Relaxed surfaces of Zn20P3Al19As18S20 (Cm)

Miller indices refer to the conventional cell with roughly a = 17.0 Å, b = 19.6 Å, c = 13.6 Å, beta = 131.7°. A slab's termination, or an adsorbate's site, needn't be the most stable one. Unless it was free, the lattice is the bulk crystal's, which may come from another functional.

A (010) slab (38 Al, 36 As, 6 P, 40 S and 40 Zn atoms), relaxed in r2SCAN with the first 64 atoms held:
160
Lattice="13.0111 0 0 -2.3399 13.3298 0 0 0 31.5761" pbc="T T F"
Zn 6.512 0.001 12.811
S 0.644 1.264 12.828
Al 2.923 1.687 12.81
As 10.032 2.917 12.772
Zn -0.584 3.337 12.838
S 6.491 4.561 12.786
Al 8.762 4.967 12.78
As 2.957 6.236 12.825
Zn 5.338 6.672 12.824
P 8.854 9.554 12.828
S 5.419 11.264 12.806
Al 7.705 11.601 12.824
S -0.564 7.914 12.86
Al 1.717 8.293 12.878
Zn 11.172 9.962 12.86
As 1.778 12.9 12.86
As 9.357 6.202 14.728
Al 8.258 8.34 14.748
S 7.132 1.265 14.77
Al 9.417 1.661 14.751
As 3.514 2.952 14.794
Zn 5.907 3.338 14.772
S 0.031 4.604 14.791
Al 2.298 5.044 14.797
Zn 11.726 6.642 14.801
S 5.982 7.934 14.762
As 2.487 9.569 14.839
Zn 4.853 10.036 14.77
S -1.139 11.222 14.794
Al 1.135 11.628 14.817
As 8.3 12.91 14.761
Zn -2.322 13.318 14.782
Zn 6.491 0.033 16.737
S 0.62 1.254 16.737
Al 2.886 1.669 16.737
As 10.035 2.902 16.737
Zn 12.417 3.34 16.737
S 6.547 4.564 16.737
Al 8.817 4.989 16.737
As 3.054 6.356 16.737
Zn 5.451 6.686 16.737
S -1.044 7.815 16.737
P 1.829 8.358 16.737
As 8.774 9.605 16.737
Zn 11.16 9.947 16.737
S 5.371 11.304 16.737
Al 7.642 11.699 16.737
As 1.766 12.923 16.737
As 2.487 9.569 18.634
S 7.132 1.265 18.703
Al 9.417 1.661 18.722
As 3.514 2.952 18.679
Zn 5.907 3.338 18.701
S 0.031 4.604 18.682
Al 2.298 5.044 18.676
As 9.357 6.202 18.745
Zn 11.726 6.642 18.672
S 5.982 7.934 18.711
Al 8.258 8.34 18.725
Zn 4.853 10.036 18.704
S -1.139 11.222 18.679
Al 1.135 11.628 18.656
As 8.3 12.91 18.712
Zn -2.322 13.318 18.691
As 9.362 6.039 6.598
As 3.482 2.694 6.655
As 2.236 9.389 6.662
As 8.086 12.946 6.716
P 9.42 1.757 6.9
S 0.035 4.556 7.018
S 5.937 7.893 7.025
S -1.189 11.278 7.041
S 7.297 1.255 7.099
Zn 5.731 3.002 7.437
Al 2.244 4.595 7.377
Al 8.144 7.921 7.389
Al 1.02 11.298 7.399
Zn 11.579 6.341 7.467
Zn 4.471 9.671 7.479
Zn 10.37 13.084 7.475
Al 8.827 5.002 8.745
Al 2.921 1.714 8.828
Al 1.712 8.344 8.807
Al 7.624 11.73 8.785
As 10.002 2.848 8.895
Zn 12.406 3.303 8.898
As 2.966 6.254 8.924
Zn 5.356 6.639 8.923
As 8.868 9.631 8.885
Zn -1.751 9.992 8.934
As 1.82 12.95 8.918
Zn 4.234 13.309 8.932
S 0.638 1.272 8.997
S 6.54 4.573 8.976
S -0.565 7.913 8.987
S 5.364 11.229 8.989
P 3.487 2.871 10.837
As 9.428 6.215 10.8
As 8.285 12.854 10.839
S 7.104 1.255 10.905
Al 9.387 1.592 10.875
Zn 5.804 3.304 10.891
S 0.044 4.57 10.89
Al 2.337 4.931 10.883
Zn 11.824 6.645 10.94
S 5.984 7.92 10.904
Al 8.267 8.353 10.894
As 2.333 9.54 10.877
Zn 4.73 9.968 10.929
S -1.133 11.239 10.924
Al 1.151 11.655 10.892
Zn 10.67 13.319 10.922
S 0.641 1.253 20.623
Al 2.918 1.677 20.647
Zn 12.407 3.319 20.591
Zn 5.305 6.649 20.599
S -0.564 7.91 20.588
Al 1.714 8.291 20.584
Zn 11.169 9.959 20.584
S 5.429 11.261 20.642
Zn 4.153 13.309 20.604
As 10.011 2.877 20.729
S 6.491 4.555 20.66
Al 8.768 4.956 20.687
As 2.916 6.197 20.709
P 8.844 9.539 20.688
Al 7.721 11.61 20.657
As 1.756 12.864 20.67
S 0.044 4.565 22.539
S 5.971 7.915 22.525
As 2.374 9.601 22.543
S -1.149 11.236 22.521
S 7.106 1.24 22.553
P 3.522 2.906 22.584
Zn 5.843 3.271 22.616
As 9.465 6.269 22.626
Zn -1.148 6.634 22.573
Zn 4.77 9.968 22.588
As 8.305 12.921 22.636
Zn -2.318 13.31 22.609
Al 8.253 8.378 22.693
Al 1.126 11.684 22.735
Al 9.39 1.673 22.773
Al 2.332 4.95 22.75
Zn 12.149 3.016 24.048
Zn 5.088 6.344 24.028
Zn 11 9.673 24.039
Zn 3.896 12.99 24.046
Al 2.816 1.301 24.084
Al 8.713 4.599 24.147
Al 1.648 7.914 24.076
Al 7.557 11.256 24.158
S 0.624 1.253 24.49
S 6.504 4.539 24.487
S -0.547 7.889 24.473
S 5.348 11.207 24.502
As 9.937 2.714 24.917
As 2.871 6.037 24.872
As 8.779 9.357 24.874
As 1.666 12.733 24.875

A (010) slab (38 Al, 36 As, 6 P, 40 S and 40 Zn atoms), relaxed in r2SCAN:
160
Lattice="13.0111 0 0 -2.3399 13.3298 0 0 0 31.6364" pbc="T T F"
As 9.964 2.744 6.652
As 2.849 6.149 6.656
As 1.728 12.725 6.727
P 8.847 9.474 6.799
S 6.469 4.555 7.022
S 5.464 11.293 7.048
S 0.639 1.275 7.096
S -0.536 7.988 7.141
Al 8.674 4.606 7.373
Al 2.835 1.305 7.477
Zn 12.179 3.069 7.532
Zn 5.081 6.383 7.506
Al 1.65 8 7.522
Al 7.665 11.307 7.451
Zn 3.962 13.038 7.543
Zn 10.992 9.74 7.591
Al 9.429 1.743 8.813
Al 2.302 5.123 8.799
Al 8.269 8.396 8.797
As 9.415 6.261 8.888
Al 1.168 11.705 8.877
Zn 0.065 0.025 9.007
S 7.149 1.298 9.043
As 3.547 3.024 8.983
Zn 5.943 3.357 8.977
S 0.044 4.646 9.04
Zn 11.787 6.689 9.012
S 5.996 7.953 8.996
Zn 4.921 10.068 8.964
As 8.346 13.002 8.969
As 2.548 9.657 9.056
S -1.105 11.284 9.089
As 10.04 2.93 10.879
Al 8.852 5.043 10.926
As 3.048 6.367 10.858
P 1.852 8.407 10.936
As 8.769 9.614 10.871
Al 7.674 11.741 10.945
As 1.773 12.959 10.876
Zn 6.502 0.067 11.003
S 0.648 1.309 10.982
Al 2.913 1.73 10.957
Zn -0.586 3.382 10.989
S 6.577 4.609 10.953
Zn 5.452 6.717 10.976
S -1.023 7.855 10.977
Zn 11.159 9.981 11.007
S 5.4 11.346 10.966
Al 2.314 5.088 12.839
As 2.5 9.614 12.843
Al 1.147 11.676 12.82
Zn 0.042 0.038 12.91
S 7.152 1.312 12.924
Al 9.438 1.707 12.889
As 3.545 3.003 12.896
Zn 5.938 3.39 12.904
S 0.046 4.649 12.903
As 9.37 6.246 12.949
Zn 11.737 6.682 12.899
S 5.992 7.973 12.92
Al 8.269 8.386 12.895
Zn 4.871 10.077 12.908
S -1.127 11.269 12.903
As 8.326 12.954 12.922
Zn -0.568 3.376 14.845
As 2.97 6.276 14.823
Zn 5.351 6.711 14.85
S -0.548 7.958 14.825
Al 1.733 8.336 14.808
P 8.868 9.594 14.826
Zn 11.184 10.001 14.823
As 1.793 12.937 14.793
Zn 6.526 0.039 14.865
S 0.664 1.31 14.859
Al 2.943 1.728 14.875
As 10.049 2.956 14.881
S 6.509 4.607 14.891
Al 8.778 5.008 14.899
S 5.436 11.307 14.867
Al 7.723 11.644 14.86
S -1.167 11.271 16.746
Al 1.103 11.673 16.737
Zn 0.015 0.046 16.787
S 7.128 1.293 16.812
Al 9.408 1.671 16.829
P 3.532 2.929 16.811
Zn 5.849 3.336 16.813
S 0.1 4.642 16.77
Al 2.387 4.979 16.776
As 9.468 6.272 16.843
Zn -1.15 6.704 16.772
S 6 7.975 16.778
Al 8.278 8.393 16.761
As 2.373 9.621 16.756
Zn 4.768 10.041 16.791
As 8.306 12.941 16.814
Zn 6.402 0.017 18.737
S 0.656 1.309 18.717
Al 2.933 1.721 18.742
Zn -0.464 3.412 18.729
S 6.548 4.604 18.733
As 2.99 6.289 18.715
Zn 5.378 6.703 18.726
S -0.524 7.977 18.712
Al 1.762 8.372 18.747
As 8.881 9.668 18.741
Zn -1.737 10.055 18.732
S 5.381 11.313 18.733
As 1.695 12.911 18.688
As 10.175 2.95 18.793
Al 8.823 5.011 18.816
Al 7.649 11.753 18.797
Zn 5.823 3.316 20.63
Zn -1.174 6.732 20.633
Zn 4.749 10.047 20.647
Zn 0.116 0.052 20.66
S 6.653 1.19 20.659
P 9.527 1.742 20.701
S 0.064 4.681 20.67
Al 2.338 5.076 20.691
S 5.983 7.974 20.655
Al 8.248 8.395 20.679
S -1.099 11.274 20.683
Al 1.176 11.708 20.71
As 3.434 2.949 20.766
As 9.448 6.294 20.761
As 2.364 9.594 20.758
As 8.384 13.032 20.779
S 6.57 4.619 22.547
Zn 6.451 0.025 22.624
S 0.661 1.288 22.64
As 10.224 2.992 22.581
Zn 5.401 6.69 22.629
S -0.526 7.963 22.594
S 5.379 11.311 22.596
Zn -0.415 3.403 22.672
As 3.011 6.337 22.667
As 8.883 9.689 22.653
Zn -1.732 10.022 22.659
As 1.74 12.926 22.749
Al 2.934 1.731 22.84
Al 8.843 5.04 22.759
Al 1.754 8.408 22.824
Al 7.638 11.787 22.837
Zn 5.656 3.075 24.045
Al 9.325 1.335 24.114
Zn 11.638 6.373 24.094
Zn 4.503 9.734 24.105
Zn 10.417 13.048 24.131
Al 2.329 4.642 24.185
Al 8.17 7.97 24.159
Al 0.998 11.271 24.263
S 7.139 1.323 24.496
S 5.975 7.94 24.54
S 0.129 4.628 24.588
S -1.207 11.22 24.614
P 3.511 2.809 24.837
As 9.403 6.06 24.909
As 2.289 9.409 24.985
As 8.185 12.814 24.98

A (11-1) slab (19 Al, 18 As, 3 P, 20 S and 20 Zn atoms), relaxed in r2SCAN with the first 30 atoms held:
80
Lattice="12.9721 0 0 -5.3516 11.8595 0 0 0 24.6928" pbc="T T F"
S 0.562 3.527 10.3
Al 6.508 2.172 10.474
As 4.14 1.826 10.601
S 7.662 0.205 10.841
Zn 10.033 0.59 10.788
Al -4.699 10.778 11.056
As 5.886 10.379 11.15
Zn -1.191 9.174 11.333
S -3.569 8.781 11.394
As -0.021 7.075 11.717
Al 2.371 7.396 11.675
Zn 5.882 5.848 11.897
S 3.517 5.422 12.007
As 7.081 3.764 12.203
Al 9.461 4.149 12.169
S 10.606 2.179 12.511
Zn 0.003 2.589 12.456
As 1.212 0.512 12.78
Al 3.587 0.932 12.77
S -0.638 10.791 13.038
Zn 1.744 11.134 12.988
Al 5.283 9.429 13.294
As 2.895 9.026 13.373
Zn 8.818 7.814 13.52
S 6.441 7.445 13.611
As 10.025 5.742 13.883
Al -0.576 6.12 13.871
Zn 2.976 4.459 14.144
S 0.584 4.148 14.193
Al 6.48 2.844 14.367
As 5.821 9.29 6.966
S 2.238 11.44 6.963
Zn 4.36 11.13 7.239
S -3.537 8.054 7.596
Al 8.007 9.741 7.646
P -0.042 6.237 7.675
Zn -1.262 8.132 8.043
As 6.846 2.874 8.105
S 3.474 4.837 8.138
Al 2.134 6.617 8.27
S 10.509 1.49 8.587
Zn 5.785 4.942 8.612
Al 9.077 3.281 8.72
As -4.195 11.734 8.755
Zn 1.886 10.584 8.976
Zn -0.269 1.793 9.085
S -0.589 10.081 9.188
Al 3.461 0.008 9.289
Al 5.34 8.791 9.323
As 2.939 8.445 9.534
Zn 8.805 7.146 9.701
Al -0.553 5.532 9.845
S 6.462 6.824 9.815
As 10.03 5.077 9.971
Zn 2.946 3.927 10.221
P 4.156 2.468 14.424
S 7.642 0.842 14.635
Zn 9.984 1.253 14.694
As 5.875 11.056 15.006
Al -4.709 11.511 15.038
S -3.583 9.483 15.133
Zn -1.248 9.859 15.22
As -0.032 7.787 15.636
Al 2.495 8.005 15.614
S 3.508 6.008 15.797
Zn 5.858 6.255 15.796
Zn -0.122 2.781 15.988
Al 9.341 4.588 15.961
Al 3.389 1.178 16.179
S 10.586 2.735 16.348
As 6.992 4.197 16.344
Zn 1.692 11.275 16.398
Zn 8.622 8.129 16.849
Al 5.072 9.649 16.764
S -0.617 11.397 16.854
As 1.166 1.027 16.983
P -0.89 6.208 17.029
S 6.425 8.01 17.405
As 2.83 9.51 17.53
As 10.023 6.377 17.73

A (001) slab (38 Al, 36 As, 6 P, 40 S and 40 Zn atoms), relaxed in r2SCAN with the first 85 atoms held:
160
Lattice="12.9721 0 0 -1.7342 12.8557 0 0 0 33.5732" pbc="T T F"
Al 2.351 2.69 11.323
Al 9.429 7.839 11.311
Al 6.508 10.392 11.311
Al 5.321 0.143 11.434
Al -0.57 5.293 11.434
S 9.382 1.832 12.382
S 6.455 4.384 12.381
S 3.481 6.983 12.381
S 0.562 9.543 12.382
S 10.606 12.132 12.369
Zn 11.767 1.591 12.691
Zn 8.827 4.154 12.667
Zn 5.828 6.667 12.746
Zn 2.936 9.303 12.667
Zn 0.003 11.874 12.691
As 2.961 3.388 13.516
P 5.897 0.807 13.611
P 0.012 5.952 13.611
As 10.005 8.494 13.567
As 7.081 11.051 13.567
Al 8.214 0.524 13.897
Al 5.321 3.065 13.903
Al 2.326 5.683 13.903
Al -0.579 8.21 13.897
Al 9.461 10.823 13.879
S 12.366 2.258 14.923
S 9.466 4.826 14.886
S 6.467 7.398 14.928
S 3.517 10.027 14.886
S 0.584 12.557 14.923
Zn 1.804 2.064 15.165
Zn 11.846 4.601 15.165
Zn 8.839 7.127 15.194
Zn 5.882 9.713 15.194
Zn 2.976 12.354 15.165
As 5.982 3.792 16.098
As 2.958 6.435 16.098
As 10.025 11.468 16.129
As 8.848 1.172 16.153
As -0.021 8.926 16.153
Al 11.239 0.935 16.446
Al 8.328 3.516 16.405
Al 5.316 6.081 16.434
Al 2.371 8.723 16.405
Al -0.576 11.263 16.446
S 2.568 2.938 17.127
S 5.238 0.102 17.441
S -0.599 5.205 17.441
S 9.403 7.768 17.446
S 6.441 10.357 17.446
Zn 4.727 2.467 17.672
Zn 1.813 5.014 17.672
Zn 8.818 10.088 17.716
Zn 11.782 7.513 17.752
Zn 5.871 12.68 17.752
As 8.865 4.117 18.677
As 5.886 6.734 18.689
As 2.895 9.336 18.677
As 11.758 1.494 18.787
As -0.092 11.852 18.787
P 1.107 1.267 19.031
Al 11.253 3.897 18.984
Al 8.273 6.447 18.982
Al 5.283 9.061 18.982
Al 2.357 11.673 18.984
S 8.15 0.456 20.017
S 5.24 3.039 19.973
S 2.311 5.599 19.973
S -0.638 8.138 20.017
S 9.375 10.724 19.955
Zn 10.492 0.152 20.343
Zn 7.615 2.787 20.285
Zn 4.682 5.356 20.275
Zn 1.744 7.919 20.285
Zn -1.252 10.418 20.343
As 1.632 1.867 21.238
As 11.76 4.557 21.238
As 8.832 7.102 21.238
As 5.857 9.702 21.238
As 2.944 12.264 21.238
Al 4.077 1.717 21.468
Al 1.156 4.27 21.468
Al 8.237 9.423 21.481
Al 11.207 6.876 21.592
Al 5.316 12.026 21.592
S 3.516 1.01 7.313
S 0.531 3.62 7.313
S 10.601 6.155 7.311
S 4.683 11.329 7.311
S 7.497 8.576 7.605
Zn 2.562 2.931 8.05
Zn 5.549 0.43 8.122
As 9.85 2.467 8.131
Zn -0.316 5.557 8.122
As 1.128 10.092 8.131
Zn 9.726 8.023 8.171
Zn 6.651 10.712 8.171
As 6.971 5.164 8.295
As 4.185 7.599 8.295
As 11.202 12.814 8.312
Al 12.206 2.242 8.712
Al 0.59 12.396 8.712
Al 9.395 4.749 8.76
Al 3.451 9.945 8.76
P 6.366 7.282 8.918
S 6.476 1.499 9.943
S 3.525 4.033 9.851
S 0.62 6.618 9.943
S 10.618 9.197 9.903
S 7.695 11.752 9.903
Zn 8.929 1.359 10.011
Zn 0.153 9.031 10.011
Zn 10.131 11.589 10.018
Zn 5.922 3.854 10.056
Zn 3.027 6.384 10.056
As 2.926 0.337 11.027
As -0.057 2.945 11.027
As 10.01 5.511 11.034
As 4.123 10.657 11.034
As 7.006 8.015 11.065
S 11.056 0.792 22.605
S 8.146 3.378 22.58
S 5.203 5.952 22.582
S 2.258 8.524 22.58
S -0.693 11.063 22.605
Zn 0.407 0.465 22.749
Zn 10.509 3.104 22.717
Zn 7.555 5.669 22.68
Zn 4.609 8.245 22.68
Zn 1.671 10.83 22.717
As 4.73 2.401 23.726
As 1.747 5.009 23.726
As 8.894 10.174 23.729
P 11.767 7.534 23.78
P 5.894 12.669 23.78
Al 4.103 4.693 24.228
Al 7.137 2.067 24.267
Al 1.094 7.35 24.267
Al 11.272 9.781 24.31
Al 8.187 12.479 24.31
Zn 10.433 5.959 24.694
Zn 7.509 8.589 24.745
Zn 4.511 11.136 24.694
Zn 3.321 0.846 24.768
Zn 0.395 3.404 24.768
S 8.163 6.37 25.032
S 5.221 8.942 25.032
S 1.044 1.195 25.087
S 11.109 3.79 25.06
S 2.271 11.516 25.06
Al 9.668 2.145 25.794
Al 0.833 9.868 25.794
Al 6.839 4.829 26.054
Al 3.871 7.423 26.054
Al 10.943 12.518 26.14
As 7.501 2.667 26.643
As 4.577 5.236 26.578
As 1.64 7.79 26.643
As 10.443 0.077 26.685
As -1.32 10.36 26.685

A (110) slab (19 Al, 18 As, 3 P, 20 S and 20 Zn atoms), relaxed in r2SCAN with the first 31 atoms held:
80
Lattice="12.9721 0 0 5.8862 12.1865 0 0 0 24.4274" pbc="T T F"
Al 14.136 3.258 10.228
S 5.223 1.174 10.409
S 8.201 7.333 10.404
Zn 10.574 7.405 10.777
Zn 7.568 1.329 10.879
P 14.718 5.436 10.881
As 17.601 11.529 10.86
Al 4.061 5.531 11.267
Al 7.018 11.631 11.258
S 8.189 3.545 11.509
S 11.137 9.637 11.487
Zn 10.562 3.656 11.859
As 4.692 7.776 11.853
Zn 13.516 9.75 11.868
As 1.705 1.679 11.97
Al 4.085 1.727 12.337
Al 7.05 7.861 12.334
S 11.201 5.877 12.524
S 14.069 11.983 12.599
Zn 13.58 5.985 12.866
Zn 16.451 12.086 12.93
As 4.696 3.94 12.966
As 7.621 10.101 13.036
Al 7.055 4.085 13.449
Al 10.008 10.187 13.436
S 11.116 2.135 13.636
S 14.107 8.215 13.62
Zn 16.519 8.303 13.907
Zn 13.501 2.26 14.008
As 4.68 0.242 14.137
As 7.717 6.315 14.056
S 12.367 0.362 7.15
S 15.261 6.466 7.138
P 7.321 2.402 7.35
As 8.305 4.544 7.409
As 11.51 10.877 7.366
Zn 1.35 0.85 8.031
Zn 4.277 6.662 8.076
S 5.203 8.769 8.154
Al 12.174 8.807 8.164
Al 10.491 4.501 8.328
S 2.549 2.682 8.417
Al 13.646 11.137 8.409
Zn 5.181 2.737 8.631
As 11.696 6.607 8.729
As 8.7 1.077 8.753
Al 11.244 0.864 8.956
Al 14.168 6.682 9.007
Zn 7.213 8.999 9.145
S 8.185 11.077 9.311
S 5.269 5.02 9.369
Zn 7.647 5.071 9.698
As 14.478 9.196 9.665
Zn 10.568 11.154 9.686
As 11.727 3.09 9.803
Al 17.029 9.316 10.056
Al 10.127 6.334 14.534
Al 7.114 0.295 14.6
S 14.115 4.479 14.612
S 17.046 10.543 14.621
Zn 3.54 4.701 15.016
P 7.792 2.533 15.101
As 10.799 8.619 15.125
Zn 6.438 10.824 15.086
Zn 6.174 7.342 15.642
Zn 3.136 1.276 15.711
Al 10.176 2.685 15.709
S 3.963 6.875 15.707
Al 13.244 8.782 15.739
S 0.92 0.813 15.815
Al 12.869 5.476 16.248
Al 15.816 11.554 16.247
Zn 5.923 2.846 16.262
Zn 8.857 8.94 16.316
As 10.551 4.967 16.476
As 13.503 11.081 16.511
S 3.863 3.151 16.837
S 6.782 9.218 16.845
As 11.062 1.115 17.36
As 14.023 7.188 17.388
